Relaxed surfaces of RuLiSc6I12 (R-3)

Miller indices refer to the conventional cell with roughly a = 14.8 Å, c = 10.1 Å. A slab's termination, or an adsorbate's site, needn't be the most stable one. Unless it was free, the lattice is the bulk crystal's, which may come from another functional.

A (11-20) slab (48 I, 4 Li, 4 Ru and 24 Sc atoms), relaxed in r2SCAN+rVV10:
80
Lattice="10.9284 0 0 1.6619 15.9456 0 0 0 30.3521" pbc="T T F"
I 4.633 0.65 7.519
I 10.928 8.623 7.519
I 3.126 6.194 8.583
I 9.421 14.167 8.583
I 10.155 4.97 9.146
I 5.522 12.943 9.146
Sc 6.752 0.742 9.519
Sc 2.119 8.714 9.519
I 6.267 3.621 9.705
I 1.634 11.594 9.705
Sc 9.8 7.737 10.019
Sc 5.167 15.709 10.019
I 2.33 2.48 10.342
I 8.626 10.453 10.342
I 9.334 1.202 10.832
I 4.701 9.174 10.832
Sc 1.517 5.557 10.928
Sc 7.812 13.53 10.928
Li 8.607 3.988 11.424
Li 3.974 11.961 11.424
Ru 0.836 7.967 11.536
Ru 7.131 15.94 11.536
Sc 4.794 2.434 11.966
I 7.862 6.793 11.971
Sc 11.089 10.407 11.966
I 3.229 14.766 11.971
I 3.941 5.456 12.58
I 10.236 13.429 12.58
Sc 7.557 0.268 12.988
Sc 2.924 8.241 12.988
I 10.963 4.328 13.16
I 6.33 12.301 13.16
Sc 10.356 7.149 13.503
Sc 5.723 15.122 13.503
I 7.024 3.046 13.728
I 2.391 11.019 13.728
I 3.123 1.809 14.377
I 9.418 9.781 14.377
I 10.094 0.614 14.862
I 5.46 8.587 14.862
I 1.666 7.359 15.49
I 7.961 15.332 15.49
I 8.637 6.164 15.975
I 4.003 14.137 15.975
I 4.736 4.927 16.624
I 11.031 12.9 16.624
Sc 1.403 0.823 16.849
Sc 7.698 8.796 16.849
I 0.796 3.645 17.192
I 7.092 11.618 17.192
Sc 4.203 7.705 17.364
Sc 10.498 15.677 17.364
I 7.818 2.517 17.772
I 3.185 10.489 17.772
I 3.897 1.18 18.381
Sc 6.965 5.539 18.386
I 10.192 9.153 18.381
Sc 2.332 13.512 18.386
Ru 10.923 0.005 18.816
Ru 6.29 7.978 18.816
Li 3.152 3.985 18.928
Li 9.447 11.957 18.928
Sc 10.243 2.415 19.424
Sc 5.609 10.388 19.424
I 2.426 6.771 19.52
I 8.721 14.744 19.52
I 9.429 5.493 20.01
I 4.796 13.466 20.01
Sc 1.959 0.236 20.333
Sc 8.255 8.209 20.333
I 5.492 4.352 20.647
I 11.787 12.324 20.647
Sc 5.007 7.231 20.833
Sc 11.303 15.204 20.833
I 1.604 3.002 21.206
I 7.899 10.975 21.206
I 8.633 1.779 21.769
I 4 9.752 21.769
I 7.127 7.322 22.833
I 2.493 15.295 22.833

A (10-10) slab (72 I, 6 Li, 6 Ru and 36 Sc atoms), relaxed in r2SCAN+rVV10:
120
Lattice="14.8559 0 0 0 20.3169 0 0 0 31.4616" pbc="T T F"
I 13.781 6.724 7.519
I 13.781 16.883 7.519
I 2.896 6.729 8.569
I 2.896 16.887 8.569
I 0.585 10.058 9.138
I 0.585 20.217 9.138
Sc 0.509 5.333 9.5
Sc 0.509 15.492 9.5
I 13.186 3.377 9.747
I 13.186 13.535 9.747
Sc 13.406 8.106 10.043
Sc 13.406 18.264 10.043
I 10.894 6.77 10.415
I 10.894 16.928 10.415
I 2.288 3.379 10.744
I 2.288 13.537 10.744
Sc 1.935 8.128 10.894
Sc 1.935 18.287 10.894
Li 0.003 1.665 11.405
Li 0.003 11.824 11.405
Ru 14.852 6.704 11.542
Ru 14.852 16.863 11.542
I 6.377 3.371 11.779
I 6.377 13.529 11.779
Sc 12.79 5.241 12.01
I 12.567 10.086 12.041
Sc 12.79 15.399 12.01
I 12.567 20.245 12.041
I 4.027 6.75 12.494
I 4.027 16.908 12.494
I 10.328 3.396 12.757
I 10.328 13.554 12.757
Sc 1.541 5.21 12.937
Sc 1.541 15.369 12.937
I 1.758 10.092 13.033
I 1.758 20.25 13.033
I 8.011 6.793 13.404
I 8.011 16.951 13.404
Sc 14.359 8.268 13.506
Sc 14.359 18.426 13.506
I 14.287 3.384 13.74
I 14.287 13.543 13.74
Sc 7.879 2.053 13.839
Sc 7.879 12.212 13.839
I 5.737 0.056 14.06
I 5.737 10.215 14.06
Sc 5.945 4.871 14.216
Sc 5.945 15.029 14.216
I 11.971 6.725 14.434
I 11.971 16.883 14.434
I 3.413 3.423 14.695
I 3.413 13.582 14.695
I 9.668 0.092 15.036
I 9.668 10.251 15.036
Sc 9.527 4.968 15.102
Sc 9.527 15.126 15.102
I 1.112 6.799 15.465
I 1.112 16.958 15.465
Ru 7.428 3.386 15.731
Li 7.428 8.465 15.731
Ru 7.428 13.545 15.731
Li 7.428 18.624 15.731
I 13.744 10.131 15.997
I 13.744 20.29 15.997
Sc 5.329 1.804 16.36
I 5.188 6.68 16.425
Sc 5.329 11.963 16.36
I 5.188 16.838 16.425
I 11.443 3.349 16.766
I 11.443 13.508 16.766
I 2.885 0.048 17.028
I 2.885 10.206 17.028
Sc 8.911 1.902 17.245
Sc 8.911 12.06 17.245
I 9.119 6.716 17.401
I 9.119 16.875 17.401
Sc 6.977 4.719 17.622
Sc 6.977 14.878 17.622
I 0.568 3.388 17.721
I 0.568 13.547 17.721
Sc 0.497 8.663 17.955
Sc 0.497 18.822 17.955
I 6.845 10.138 18.057
I 6.845 20.296 18.057
I 13.098 6.839 18.428
I 13.098 16.997 18.428
Sc 13.315 1.562 18.525
Sc 13.315 11.721 18.525
I 4.527 3.377 18.704
I 4.527 13.535 18.704
I 10.829 0.022 18.968
I 10.829 10.181 18.968
I 2.289 6.845 19.421
I 2.289 17.003 19.421
Sc 2.066 1.532 19.451
Sc 2.066 11.69 19.451
I 8.478 3.401 19.682
I 8.478 13.56 19.682
Ru 0.004 0.068 19.92
Ru 0.004 10.227 19.92
Li 14.853 5.107 20.057
Li 14.853 15.266 20.057
Sc 12.92 8.803 20.568
Sc 12.92 18.961 20.568
I 12.568 3.394 20.717
I 12.568 13.552 20.717
I 3.962 0.002 21.047
I 3.962 10.161 21.047
Sc 1.45 8.825 21.418
Sc 1.45 18.984 21.418
I 1.67 3.395 21.715
I 1.67 13.554 21.715
Sc 14.347 1.439 21.961
Sc 14.347 11.598 21.961
I 14.271 6.873 22.324
I 14.271 17.031 22.324
I 11.96 0.043 22.893
I 11.96 10.202 22.893
I 1.075 0.048 23.943
I 1.075 10.206 23.943

A (3-1-21) slab (72 I, 6 Li, 6 Ru and 36 Sc atoms), relaxed in r2SCAN+rVV10:
120
Lattice="16.0319 0 0 1.1329 18.4078 0 0 0 31.1609" pbc="T T F"
I 10.035 16.1 7.546
I 9.476 6.829 7.56
I 6.322 4.266 7.767
I 6.888 13.479 7.792
Sc 7.072 6.805 9.122
I 10.648 12.349 9.145
Sc 7.576 15.965 9.061
I 10.104 3.144 9.155
Li 4.128 4.557 9.27
I 6.867 0.57 9.543
I 7.401 9.712 9.526
I 4.234 7.192 9.795
I 4.849 16.421 9.797
Sc 10.146 5.822 10.223
Sc 10.7 15.031 10.172
Sc 7.535 3.478 10.426
Sc 8.014 12.742 10.365
I 11.187 8.503 10.805
I 11.75 17.713 10.812
Ru 8.496 15.183 11.245
Ru 7.939 5.968 11.276
I 5.368 12.641 11.539
I 4.785 3.406 11.582
I 1.536 0.879 11.899
I 2.108 10.101 11.91
Sc 8.49 8.463 11.983
Sc 9.037 17.629 11.968
I 15.044 7.475 12.169
Sc 6.156 15.332 12.159
I 15.604 16.676 12.172
Sc 5.65 6.155 12.257
I 11.736 4.836 12.472
I 12.282 14.042 12.454
I 9.079 11.41 12.821
I 8.51 2.22 12.868
Li 12.322 7.596 13.341
I 5.83 8.884 13.257
Li 12.869 16.787 13.323
I 6.398 18.058 13.292
Sc 9.523 14.338 13.407
Sc 15.206 0.781 13.51
Sc 8.994 5.134 13.466
I 2.757 6.3 13.52
Sc 15.775 9.993 13.514
I 3.302 15.492 13.523
I 15.517 3.756 13.902
I 16.065 12.957 13.917
I 12.408 1.15 14.192
I 12.971 10.346 14.199
Sc 2.911 9.076 14.499
I 10.2 16.949 14.543
Sc 3.485 18.257 14.494
I 9.639 7.764 14.555
Sc 16.103 6.674 14.776
Sc 16.678 15.89 14.77
I 6.461 5.16 14.93
I 7.035 14.347 14.941
I 3.189 2.561 15.287
I 3.757 11.779 15.285
Ru 0 0 15.58
Ru 0.566 9.204 15.58
I 13.408 6.629 15.876
I 13.976 15.847 15.874
I 10.13 4.061 16.219
I 10.703 13.248 16.231
Sc 0.486 2.518 16.391
Sc 1.061 11.734 16.385
I 6.965 1.459 16.618
I 7.526 10.644 16.606
Sc 13.679 0.151 16.667
Sc 14.254 9.331 16.662
I 4.194 8.062 16.962
I 4.757 17.258 16.969
I 1.1 5.451 17.244
I 1.648 14.651 17.259
I 13.862 2.916 17.638
Sc 1.39 8.415 17.646
I 14.408 12.108 17.641
Sc 8.171 13.274 17.695
Sc 1.959 17.627 17.651
Li 4.296 1.621 17.838
Sc 7.642 4.07 17.754
Li 4.843 10.812 17.82
I 10.766 0.35 17.869
I 11.335 9.524 17.904
I 8.086 6.997 18.34
I 8.654 16.187 18.293
I 4.883 4.366 18.707
I 5.429 13.572 18.689
Sc 11.515 12.253 18.904
I 1.561 1.732 18.989
Sc 11.009 3.076 19.002
I 2.121 10.933 18.992
Sc 8.128 0.779 19.193
Sc 8.675 9.945 19.178
I 15.057 8.307 19.251
I 15.628 17.528 19.262
I 11.796 5.767 19.622
I 12.38 15.002 19.579
Ru 8.668 3.225 19.916
Ru 9.225 12.44 19.885
I 5.415 0.695 20.349
I 5.977 9.905 20.356
Sc 9.629 14.93 20.735
Sc 9.151 5.665 20.796
Sc 7.019 12.586 20.938
Sc 6.465 3.377 20.989
I 12.316 1.987 21.364
I 12.931 11.216 21.366
I 9.764 8.695 21.635
I 10.297 17.838 21.618
Li 13.037 13.851 21.891
I 6.517 6.058 22.016
Sc 10.092 11.603 22.039
I 7.061 15.264 22.006
Sc 9.589 2.443 22.1
I 10.277 4.929 23.369
I 10.842 14.142 23.394
I 7.13 2.308 23.615
I 7.689 11.579 23.601

A (3-1-21) slab (72 I, 6 Li, 6 Ru and 36 Sc atoms), relaxed in r2SCAN+rVV10:
120
Lattice="16.0319 0 0 1.1329 18.4078 0 0 0 31.1609" pbc="T T F"
I 9.504 6.858 7.516
I 10.064 16.133 7.508
I 6.35 4.298 7.776
I 6.916 13.524 7.804
I 10.112 3.17 9.139
Sc 7.108 6.846 9.1
I 10.658 12.376 9.125
Sc 7.611 16.019 9.05
Li 4.146 4.577 9.269
I 6.882 0.599 9.536
I 7.41 9.734 9.512
I 4.258 7.202 9.812
I 4.871 16.438 9.808
Sc 10.741 15.061 10.124
Sc 10.197 5.852 10.169
Sc 8.042 12.816 10.392
Sc 7.56 3.561 10.457
I 11.206 8.523 10.789
I 11.765 17.734 10.801
Ru 8.509 15.204 11.24
Ru 7.955 5.986 11.272
I 5.376 12.65 11.531
I 4.795 3.414 11.58
I 1.541 0.883 11.906
Sc 8.486 8.426 11.935
I 2.112 10.1 11.916
Sc 9.033 17.605 11.927
I 15.049 7.473 12.172
Sc 6.135 15.333 12.186
I 15.609 16.678 12.172
Sc 5.629 6.15 12.302
I 12.284 14.056 12.43
I 11.732 4.852 12.455
I 9.084 11.411 12.807
I 8.515 2.23 12.865
Li 12.319 7.594 13.334
I 5.842 8.884 13.266
Li 12.865 16.787 13.314
I 6.409 18.058 13.304
Sc 9.51 14.317 13.405
Sc 15.207 0.781 13.514
Sc 8.973 5.113 13.476
I 2.754 6.299 13.525
Sc 15.776 9.991 13.517
I 3.302 15.492 13.525
I 15.516 3.758 13.904
I 16.067 12.958 13.913
I 12.408 1.152 14.188
I 12.971 10.347 14.195
I 9.623 7.76 14.527
Sc 2.914 9.078 14.504
I 10.187 16.944 14.519
Sc 3.489 18.259 14.498
Sc 16.096 6.669 14.782
Sc 16.674 15.886 14.77
I 6.45 5.154 14.969
I 7.031 14.335 14.963
I 3.195 2.562 15.292
I 3.766 11.778 15.287
Ru 0 0 15.58
Ru 0.566 9.204 15.58
I 13.399 6.63 15.874
I 13.97 15.846 15.869
I 10.134 4.073 16.198
I 10.715 13.253 16.192
Sc 0.491 2.522 16.39
Sc 1.069 11.739 16.379
I 6.978 1.464 16.642
I 7.542 10.648 16.634
Sc 13.676 0.149 16.663
Sc 14.251 9.329 16.657
I 4.194 8.061 16.966
I 4.756 17.256 16.973
I 1.098 5.45 17.248
I 1.648 14.65 17.257
I 13.862 2.916 17.636
Sc 1.389 8.417 17.644
I 14.41 12.109 17.636
Sc 1.958 17.627 17.647
Sc 8.192 13.295 17.685
Li 4.3 1.621 17.847
Sc 7.654 4.09 17.756
Li 4.846 10.814 17.827
I 10.756 0.35 17.857
I 11.323 9.524 17.895
I 8.65 16.178 18.296
I 8.081 6.997 18.354
I 4.881 4.352 18.731
I 5.433 13.556 18.706
Sc 11.535 12.258 18.858
I 1.556 1.73 18.989
Sc 11.029 3.075 18.975
I 2.116 10.935 18.989
Sc 8.132 0.803 19.234
I 15.053 8.307 19.245
Sc 8.679 9.981 19.226
I 15.624 17.524 19.255
I 11.789 5.758 19.63
I 12.37 14.994 19.581
Ru 8.656 3.204 19.921
Ru 9.209 12.422 19.889
I 5.4 0.674 20.36
I 5.959 9.885 20.372
Sc 9.605 14.847 20.704
Sc 9.123 5.592 20.769
Sc 6.423 3.347 21.037
Sc 6.968 12.556 20.992
I 12.907 11.206 21.349
I 12.294 1.97 21.353
I 9.755 8.674 21.649
I 10.283 17.808 21.625
Li 13.019 13.83 21.892
I 6.507 6.032 22.036
I 7.053 15.238 22.022
Sc 9.554 2.389 22.111
Sc 10.057 11.562 22.06
I 10.249 4.884 23.357
I 10.815 14.11 23.385
I 7.66 11.55 23.645
I 7.1 2.275 23.653

A (21-31) slab (72 I, 6 Li, 6 Ru and 36 Sc atoms, net moment 4 μB), relaxed in r2SCAN+rVV10:
120
Lattice="16.0319 0 0 -1.1329 18.4078 0 0 0 30.3979" pbc="T T F"
I 2.05 1.086 7.487
I 1.458 10.295 7.511
I -0.04 6.526 7.749
I -0.68 15.729 7.77
I 14.402 2.643 8.058
I 13.786 11.793 8.104
I 12.263 8.008 8.431
Sc 14.934 9.149 8.439
I 11.657 17.268 8.415
Sc 14.447 18.355 8.418
Li 12.163 1.431 8.866
I 3.177 7.64 10.093
I 2.569 16.823 10.093
Sc 2.188 0.893 10.368
Sc 1.599 10.104 10.36
I 1.586 3.796 10.47
I 0.928 13.032 10.51
Sc 0.392 6.772 10.593
Sc -0.231 16.001 10.637
Ru 15.382 9.179 10.858
Sc 14.366 11.603 10.919
Ru 14.825 18.397 10.885
Sc 15.076 2.413 10.996
I 13.924 5.325 11.149
Sc 13.002 8.288 11.201
I 13.282 14.584 11.156
Sc 12.505 17.425 11.304
I 12.277 1.641 11.53
I 11.678 10.828 11.497
I 10.163 7.048 11.82
I 9.607 16.298 11.824
I 8.545 3.33 12.137
I 8 12.567 12.163
I 6.492 8.61 12.49
I 5.908 17.829 12.459
I 4.866 4.883 12.816
I 4.312 14.092 12.796
Sc 7.599 5.942 12.871
Li 3.729 7.612 12.948
Sc 7.034 15.172 12.864
Li 3.176 16.798 12.962
I 3.211 1.128 13.078
I 2.632 10.346 13.067
Sc -0.091 9.24 13.275
Sc 0.498 0.034 13.394
I 1.04 6.553 13.463
I 0.455 15.752 13.486
I 15.501 2.714 13.911
I 14.916 11.908 13.919
I 13.308 8.1 14.149
I 12.72 17.344 14.213
I 11.723 4.381 14.567
I 11.156 13.605 14.575
Sc 10.459 7.011 14.745
Sc 9.856 16.217 14.769
I 10.163 0.665 14.89
I 9.6 9.866 14.889
Sc 8.932 3.574 15.016
Sc 8.381 12.758 15.034
Ru 8.016 5.995 15.199
Ru 7.45 15.199 15.199
Sc 7.1 8.415 15.382
Sc 6.518 17.639 15.364
I 6.432 2.123 15.509
I 5.869 11.325 15.508
Sc 5.043 14.18 15.629
Sc 5.573 4.978 15.653
I 4.309 7.608 15.831
I 3.743 16.792 15.822
I 2.724 3.889 16.249
I 2.179 13.053 16.185
I 1.116 0.081 16.479
I 0.531 9.275 16.487
I 14.992 5.436 16.935
I 14.444 14.645 16.912
Sc -0.498 11.955 17.004
Sc 0.091 2.749 17.123
I 13.4 1.643 17.331
I 12.821 10.861 17.32
Li 12.303 4.378 17.449
Li 11.723 13.599 17.435
Sc 8.433 6.047 17.526
Sc 7.865 15.225 17.534
I 11.166 7.106 17.582
I 10.587 16.305 17.602
I 9.54 3.379 17.907
I 8.991 12.569 17.939
I 6.899 17.83 18.235
I 7.487 8.659 18.26
I 5.869 4.942 18.578
I 5.292 14.099 18.574
I 4.354 1.161 18.901
I 3.755 10.348 18.868
Sc 2.394 12.972 19.094
Sc 3.03 3.701 19.197
I 2.108 6.665 19.249
I 1.617 15.813 19.242
Sc 0.956 9.576 19.402
Sc 1.666 0.387 19.479
Ru 0.65 2.811 19.54
Ru 0.074 12 19.513
Sc 15.64 5.217 19.805
Sc 15.13 14.396 19.761
I 14.446 8.193 19.928
I 13.971 17.365 19.888
Sc 14.433 1.886 20.038
Sc 13.844 11.096 20.03
I 12.855 4.349 20.305
I 12.33 13.574 20.305
Li 3.869 10.559 21.532
Sc 1.098 2.841 21.959
I 3.769 3.982 21.967
Sc 0.452 12.042 21.98
I 3.242 13.129 21.983
I 2.246 0.196 22.294
I 1.63 9.346 22.34
I 0.04 5.463 22.649
I -0.452 14.668 22.628
I 14.574 1.695 22.887
I 13.982 10.904 22.911

A (10-11) slab (48 I, 4 Li, 4 Ru and 24 Sc atoms), relaxed in r2SCAN+rVV10:
80
Lattice="10.9284 0 0 0 14.8559 0 0 0 30.8456" pbc="T T F"
I 0.904 13.145 7.734
I 6.404 5.685 7.772
Li 9.789 0.023 7.902
I 0.192 2.3 8.373
I 5.665 9.69 8.354
I 10.209 6.41 8.996
I 4.717 13.762 8.953
Sc 2.323 0.44 9.24
Sc 7.725 7.86 9.163
I 4.001 2.859 9.589
I 9.474 10.342 9.609
I 3.227 6.851 10.175
I 8.686 14.298 10.252
Sc 5.67 5.4 10.55
Sc 0.273 12.748 10.645
I 7.992 3.403 10.831
I 2.477 10.797 10.777
Sc 5.03 8.896 11.082
Sc 10.527 1.564 11.243
Ru 7.108 7.416 11.458
Ru 1.635 14.842 11.486
Sc 9.219 5.948 11.689
Sc 3.735 13.292 11.664
I 0.855 4.05 12.05
I 6.264 11.418 12.047
Sc 3.06 2.075 12.282
Sc 8.537 9.463 12.266
I 5.526 0.545 12.644
I 0.107 8.019 12.675
I 4.804 4.499 13.217
I 10.223 11.969 13.256
Sc 6.481 6.934 13.783
Sc 0.979 14.388 13.825
I 9.468 1.124 13.939
I 4.033 8.518 13.909
I 3.177 12.58 14.446
I 8.682 5.155 14.467
I 2.444 1.725 15.087
I 7.911 9.148 15.08
Li 10.266 7.44 15.414
Li 4.817 14.844 15.431
I 1.711 5.703 15.759
I 7.172 13.136 15.765
I 6.401 2.273 16.379
I 0.978 9.704 16.399
I 5.616 6.304 16.906
I 0.121 13.766 16.936
Sc 3.176 7.896 17.02
Sc 8.602 0.494 17.063
I 10.279 2.929 17.629
I 4.86 10.315 17.59
I 9.557 6.883 18.201
I 4.048 14.265 18.171
Sc 1.095 5.353 18.563
Sc 6.546 12.821 18.579
I 3.3 3.378 18.796
I 8.819 10.866 18.799
Sc 5.865 1.48 19.156
Sc 0.42 8.991 19.182
Ru 7.975 0.012 19.387
Ru 2.519 7.442 19.36
Sc 4.556 5.864 19.603
Sc 10.053 13.388 19.764
I 7.091 4.025 20.015
I 1.678 11.487 20.069
Sc 3.882 9.536 20.2
Sc 9.413 2.028 20.295
I 6.398 7.986 20.593
I 0.928 0.577 20.671
I 5.609 11.942 21.236
I 0.153 4.569 21.257
Sc 1.831 6.988 21.606
Sc 7.359 14.424 21.683
I 4.874 1.018 21.85
I 10.366 8.522 21.893
I 3.963 5.128 22.472
I 9.418 12.594 22.491
Li 5.294 7.405 22.943
I 8.68 1.743 23.073
I 3.251 9.139 23.112

A (10-11) slab (48 I, 4 Li, 4 Ru and 24 Sc atoms), relaxed in r2SCAN+rVV10:
80
Lattice="10.9284 0 0 0 14.8559 0 0 0 30.8456" pbc="T T F"
I 0.928 13.161 7.718
I 6.423 5.713 7.761
Li 9.809 0.031 7.877
I 0.194 2.32 8.329
I 5.69 9.712 8.344
I 10.246 6.412 8.968
I 4.731 13.781 8.956
Sc 7.779 7.886 9.099
Sc 2.351 0.482 9.171
I 4.008 2.884 9.583
I 9.498 10.358 9.608
I 3.275 6.885 10.197
I 8.688 14.309 10.228
Sc 5.744 5.455 10.573
Sc 0.3 12.828 10.655
I 7.993 3.402 10.808
I 2.486 10.846 10.791
Sc 5.076 8.931 11.087
Sc 10.539 1.543 11.204
Ru 7.116 7.429 11.457
Ru 1.637 14.854 11.487
Sc 9.2 5.947 11.654
Sc 3.728 13.346 11.688
I 0.865 4.022 12.031
I 6.28 11.439 12.056
Sc 8.493 9.436 12.233
Sc 3.047 2.014 12.256
I 5.544 0.558 12.653
I 0.082 8.011 12.652
I 4.803 4.502 13.204
I 10.23 11.972 13.243
I 9.474 1.127 13.936
Sc 6.445 6.918 13.858
I 4.011 8.533 13.93
Sc 0.976 14.351 13.922
I 8.684 5.152 14.453
I 3.207 12.573 14.472
I 2.45 1.727 15.088
I 7.905 9.146 15.075
Li 10.261 7.433 15.398
Li 4.822 14.851 15.447
I 1.705 5.701 15.758
I 7.178 13.138 15.771
I 6.399 2.276 16.392
I 0.948 9.711 16.373
I 5.609 6.301 16.91
Sc 3.179 7.932 16.924
I 0.144 13.75 16.916
Sc 8.638 0.51 16.988
I 10.28 2.926 17.641
I 4.853 10.312 17.603
I 9.54 6.87 18.193
I 4.072 14.273 18.194
Sc 1.108 5.414 18.589
Sc 6.59 12.847 18.612
I 3.29 3.406 18.814
I 8.804 10.845 18.789
Sc 5.883 1.481 19.191
Sc 0.427 8.938 19.157
Ru 7.967 -0.001 19.388
Ru 2.518 7.43 19.358
Sc 4.544 5.885 19.642
Sc 10.007 13.353 19.759
I 7.09 4.026 20.038
I 1.669 11.437 20.054
Sc 3.855 9.456 20.19
Sc 9.339 1.973 20.273
I 0.88 0.543 20.648
I 6.396 7.975 20.617
I 5.585 11.926 21.238
I 0.147 4.544 21.263
Sc 1.804 6.946 21.675
Sc 7.304 14.398 21.747
I 4.837 1.016 21.878
I 10.352 8.503 21.889
I 3.961 5.108 22.516
I 9.394 12.571 22.501
Li 5.275 7.397 22.968
I 8.66 1.715 23.085
I 3.227 9.123 23.127
